Relaxed point defects in KPd2 (Fd-3m)

Each is one defect in a periodic cell, named by the atoms that it adds and removes. Nearby atoms may have rearranged, and its site needn't be the most stable one. Unless it was free, the lattice is the bulk crystal's, which may come from another functional.

One interstitial H atom (HK16Pd32), relaxed in r2SCAN with the lattice free:
49
Lattice="7.8475 -7.8475 0 7.8475 0 -7.8475 -15.695 15.695 15.695" pbc="T T T"
Pd 9.805 -3.904 -5.869
Pd 7.874 -1.973 -5.869
Pd 11.73 -5.83 -5.833
Pd 5.948 -0.048 -5.833
Pd 9.805 -5.865 -3.908
Pd 5.912 -1.973 -3.908
K 8.839 -2.939 -2.942
K 4.915 0.985 -2.944
Pd 7.874 -5.865 -1.977
Pd 5.912 -3.904 -1.977
Pd 3.933 -1.96 -1.963
Pd 1.971 0.002 -1.963
K 6.874 -0.973 -0.977
K 2.957 2.943 -0.977
Pd 5.948 -5.83 -0.051
Pd 1.971 -1.96 -0.001
Pd 3.934 0.004 0
Pd 0.026 3.943 -0.016
Pd 1.957 5.874 -0.016
K 4.915 -2.94 0.981
K 0.99 0.985 0.981
Pd 3.934 1.966 1.963
Pd 1.971 3.93 1.964
Pd 0.012 5.888 1.964
Pd -1.951 7.851 1.963
K 2.957 -0.973 2.94
K -0.982 2.935 2.932
Pd 0.026 -0.012 3.94
Pd 1.971 1.968 3.926
Pd -3.929 3.943 3.94
Pd -1.95 5.888 3.926
K 0.992 4.909 4.905
K -2.932 8.832 4.907
Pd 1.957 -0.012 5.871
Pd 0.012 1.967 5.884
Pd -1.95 3.93 5.884
Pd -3.929 5.874 5.871
K -0.982 6.882 6.878
K -4.883 10.783 6.878
Pd -1.951 1.966 7.848
Pd -3.965 7.8 7.796
Pd -7.835 11.777 7.846
K -2.932 4.91 8.829
K -6.855 8.832 8.829
H -2.932 8.832 8.829
K -4.883 6.882 10.779
K -8.821 10.791 10.787
Pd -7.835 7.85 11.774
Pd -11.762 11.777 11.774
